Relaxed surfaces of Ta3W2B (Cmcm)

Miller indices refer to the conventional cell with roughly a = 3.3 Å, b = 34.6 Å, c = 3.2 Å. A slab's termination, or an adsorbate's site, needn't be the most stable one. Unless it was free, the lattice is the bulk crystal's, which may come from another functional.

A (010) slab (2 B, 6 Ta and 4 W atoms), relaxed in r2SCAN:
12
Lattice="3.1932 0 0 0 3.2493 0 0 0 30.4909" pbc="T T F"
Ta 0.798 0 7.581
W 2.395 1.625 9.012
Ta 0.798 0 10.682
W 2.395 1.625 12.289
Ta 0.798 0 13.944
B 2.395 1.625 14.731
B 0.798 1.625 15.76
Ta 2.395 0 16.547
W 0.798 1.625 18.202
Ta 2.395 0 19.808
W 0.798 1.625 21.479
Ta 2.395 0 22.91

A (111) slab (10 B, 30 Ta and 20 W atoms), relaxed in r2SCAN:
60
Lattice="4.5557 0 0 -1.1588 17.3704 0 0 0 25.059" pbc="T T F"
B 4.03 0.439 7.577
W 4.05 2.779 7.648
Ta 1.727 1.16 7.676
Ta 1.801 4.37 7.792
W 4.104 6.003 7.874
Ta 1.832 7.55 7.957
Ta -0.444 9.389 8.067
W 1.825 10.922 8.163
Ta -0.475 12.58 8.284
W 1.793 14.175 8.338
B 1.782 16.591 8.3
Ta -0.507 15.866 8.515
B 1.774 0.203 9.791
Ta 4.062 0.991 9.859
W 1.792 2.635 9.909
Ta 4.09 4.247 10.008
W 1.824 5.862 10.099
Ta -0.444 7.45 10.184
Ta 1.833 9.188 10.29
W -0.449 10.779 10.376
Ta 1.823 12.411 10.485
W -0.463 14.023 10.583
Ta 1.806 15.682 10.703
B -0.478 16.475 10.786
B 4.105 0.028 12.029
Ta 1.826 0.82 12.094
W 4.109 2.471 12.195
Ta 1.832 4.086 12.294
W 4.114 5.708 12.387
Ta 1.836 7.293 12.475
Ta -0.439 9.032 12.584
W 1.839 10.617 12.672
Ta -0.435 12.24 12.765
W 1.844 13.854 12.864
Ta -0.429 15.505 12.965
B 1.848 16.298 13.03
B 0.716 17.22 14.273
Ta 4.146 0.643 14.356
W 1.86 2.302 14.476
Ta 4.13 3.914 14.574
W 1.845 5.546 14.683
Ta -0.436 7.137 14.769
Ta 1.841 8.875 14.875
W -0.427 10.464 14.96
Ta 1.863 12.078 15.051
W -0.395 13.691 15.15
Ta 1.89 15.334 15.2
B -0.377 16.123 15.268
Ta 1.904 0.459 16.544
W 4.16 2.15 16.721
Ta 1.872 3.745 16.775
B 3.012 17.104 16.759
W 4.128 5.403 16.896
Ta 1.841 6.936 16.992
Ta -0.435 8.775 17.102
W 1.849 10.322 17.185
Ta -0.404 11.955 17.267
W 1.903 13.546 17.411
Ta -0.33 15.165 17.383
B 1.923 15.887 17.482

A (101) slab (18 B, 54 Ta and 36 W atoms), relaxed in r2SCAN:
108
Lattice="4.5557 0 0 0 34.666 0 0 0 24.01" pbc="T T F"
W 3.984 20.279 7.462
Ta 1.676 21.888 7.503
W 3.93 23.53 7.481
Ta 1.642 25.073 7.475
Ta 3.919 26.926 7.475
W 1.652 28.469 7.481
Ta 3.954 30.111 7.503
W 1.706 31.72 7.462
B 4.007 17.932 7.557
Ta 1.753 18.662 7.597
Ta 4.031 33.337 7.597
B 1.729 34.067 7.557
B 2.827 0.539 8.42
B 0.55 16.794 8.42
W 2.815 2.966 8.597
Ta 0.525 4.549 8.646
W 2.781 6.185 8.648
Ta 0.501 7.741 8.636
Ta 2.778 9.592 8.636
W 0.503 11.148 8.648
Ta 2.803 12.784 8.646
W 0.537 14.367 8.597
Ta 0.559 1.274 8.653
Ta 2.837 16.059 8.653
W 1.68 20.296 9.72
Ta 3.94 21.915 9.718
W 1.651 23.539 9.707
Ta 3.92 25.13 9.702
Ta 1.642 26.869 9.702
W 3.929 28.46 9.707
Ta 1.662 30.084 9.718
W 3.958 31.703 9.72
B 1.694 17.85 9.767
Ta 3.965 18.649 9.783
Ta 1.687 33.35 9.783
B 3.971 34.149 9.767
B 0.523 0.493 10.872
Ta 2.796 1.287 10.857
W 0.513 2.946 10.857
Ta 2.785 4.563 10.852
W 0.503 6.2 10.856
Ta 2.778 7.8 10.853
Ta 0.5 9.533 10.853
W 2.781 11.133 10.856
Ta 0.508 12.77 10.852
W 2.791 14.387 10.857
Ta 0.518 16.046 10.857
B 2.801 16.84 10.872
B 3.917 17.847 12.005
Ta 1.639 18.65 12.005
W 3.917 20.312 12.005
Ta 1.639 21.92 12.005
W 3.917 23.544 12.005
Ta 1.639 25.129 12.005
Ta 3.917 26.87 12.005
W 1.639 28.455 12.005
Ta 3.917 30.079 12.005
W 1.639 31.687 12.005
Ta 3.917 33.348 12.005
B 1.639 34.152 12.005
B 2.755 0.493 13.138
B 0.477 16.84 13.138
Ta 0.482 1.287 13.153
W 2.765 2.946 13.153
Ta 0.492 4.563 13.158
W 2.775 6.2 13.154
Ta 0.5 7.8 13.157
Ta 2.778 9.533 13.157
W 0.497 11.133 13.154
Ta 2.77 12.77 13.158
W 0.487 14.387 13.153
Ta 2.76 16.046 13.153
B 1.584 17.85 14.243
Ta 3.869 18.649 14.227
Ta 1.591 33.35 14.227
B 3.862 34.149 14.243
W 1.598 20.296 14.289
Ta 3.894 21.915 14.292
W 1.627 23.539 14.303
Ta 3.914 25.13 14.308
Ta 1.636 26.869 14.308
W 3.905 28.46 14.303
Ta 1.616 30.084 14.292
W 3.876 31.703 14.289
Ta 2.719 1.274 15.357
W 0.463 2.966 15.413
Ta 2.753 4.549 15.364
W 0.497 6.185 15.362
Ta 2.777 7.741 15.374
Ta 0.499 9.592 15.374
W 2.774 11.148 15.362
Ta 0.475 12.784 15.364
W 2.741 14.367 15.413
Ta 0.441 16.059 15.357
B 0.45 0.539 15.589
B 2.728 16.794 15.589
Ta 1.524 18.662 16.413
Ta 3.802 33.337 16.413
B 3.827 17.932 16.453
W 3.85 20.279 16.548
Ta 1.602 21.888 16.507
W 3.904 23.53 16.529
Ta 1.636 25.073 16.535
Ta 3.914 26.926 16.535
W 1.626 28.469 16.529
Ta 3.88 30.111 16.507
W 1.572 31.72 16.548
B 1.549 34.067 16.453

A (1 11 0) slab (10 B, 30 Ta and 20 W atoms), relaxed in r2SCAN:
60
Lattice="3.1932 0 0 0 24.8959 0 0 0 24.69" pbc="T T F"
B 0.798 13.201 7.56
W 2.395 8.367 7.738
Ta 0.798 1.606 7.813
W 2.395 3.806 7.846
Ta 0.798 6.129 7.78
Ta 0.798 10.688 7.758
Ta 2.395 24.024 7.937
B 2.395 12.497 7.951
Ta 2.395 14.911 8.048
W 0.798 17.295 7.972
Ta 2.395 19.54 7.987
W 0.798 21.806 7.965
B 0.798 15.554 9.691
W 2.395 10.766 9.905
Ta 0.798 13.117 9.912
Ta 0.798 3.888 10.045
W 2.395 6.168 10.027
Ta 0.798 8.45 9.987
Ta 2.395 1.514 10.13
W 0.798 19.561 10.225
Ta 2.395 21.838 10.229
W 0.798 24.12 10.154
Ta 2.395 17.253 10.263
B 2.395 14.819 10.41
B 0.798 17.862 11.987
Ta 0.798 15.438 12.119
Ta 0.798 10.818 12.218
W 2.395 13.114 12.179
Ta 0.798 6.241 12.291
W 2.395 8.524 12.28
W 0.798 1.566 12.41
Ta 2.395 3.85 12.399
W 0.798 21.872 12.511
Ta 2.395 24.169 12.471
Ta 2.395 19.549 12.571
B 2.395 17.125 12.703
B 0.798 20.167 14.28
Ta 0.798 17.734 14.427
W 2.395 10.866 14.536
Ta 0.798 13.149 14.461
W 2.395 15.426 14.465
Ta 2.395 6.203 14.645
Ta 0.798 8.577 14.56
Ta 2.395 1.64 14.703
W 0.798 3.923 14.663
Ta 2.395 21.869 14.778
W 0.798 24.221 14.785
B 2.395 19.433 14.999
Ta 0.798 20.075 16.642
W 2.395 13.18 16.725
Ta 0.798 15.447 16.703
W 2.395 17.692 16.718
B 0.798 22.49 16.739
W 0.798 6.284 16.844
Ta 0.798 10.962 16.753
Ta 2.395 3.961 16.91
Ta 2.395 8.484 16.877
Ta 2.395 24.298 16.932
W 0.798 1.724 16.952
B 2.395 21.785 17.13

A (131) slab (10 B, 30 Ta and 20 W atoms), relaxed in r2SCAN:
60
Lattice="4.5557 0 0 1.0794 17.6664 0 0 0 25.7356" pbc="T T F"
Ta 1.883 8.585 7.638
W 4.151 10.101 7.833
Ta 1.851 11.632 8.115
B 5.189 16.877 8.088
Ta 2.888 17.57 8.284
W 4.112 13.21 8.375
W 4.128 1.508 8.464
B 4.106 15.564 8.629
Ta 1.874 3.056 8.794
Ta 1.815 14.831 8.756
W 4.172 4.639 9.069
Ta 1.889 6.171 9.336
Ta 4.165 7.924 9.561
W 1.878 9.528 9.977
Ta 4.147 11.13 10.279
B 2.93 16.344 10.256
Ta 5.222 17.11 10.427
W 1.857 12.719 10.572
W 1.869 1.065 10.689
Ta 4.124 14.344 10.904
Ta 4.164 2.65 10.999
B 1.839 15.117 11.091
W 1.892 4.232 11.287
Ta 4.173 5.791 11.562
Ta 1.893 7.482 11.906
W 4.167 9.036 12.186
B 5.265 15.86 12.448
Ta 1.887 10.653 12.505
Ta 2.984 16.635 12.619
W 4.163 12.235 12.81
W 4.186 0.587 12.926
Ta 1.889 13.854 13.117
Ta 1.906 2.169 13.231
B 4.164 14.629 13.288
W 4.183 3.786 13.55
Ta 1.901 5.34 13.83
Ta 4.176 7.031 14.173
W 1.901 8.59 14.448
B 3.034 15.371 14.645
Ta 4.185 10.172 14.736
Ta 5.305 16.144 14.831
W 1.924 11.757 15.047
W 1.936 0.103 15.164
Ta 4.207 13.378 15.309
Ta 4.202 1.692 15.456
B 1.943 14.144 15.48
W 1.916 3.294 15.758
Ta 4.185 4.898 16.175
Ta 1.904 6.651 16.399
W 4.178 8.183 16.667
Ta 1.92 9.766 16.942
Ta 3.058 15.658 16.979
B 5.323 14.924 17.107
W 4.221 11.314 17.271
W 5.317 17.278 17.361
Ta 1.985 12.918 17.452
Ta 1.943 1.19 17.62
B 4.239 13.611 17.648
W 4.199 2.721 17.903
Ta 1.911 4.237 18.098
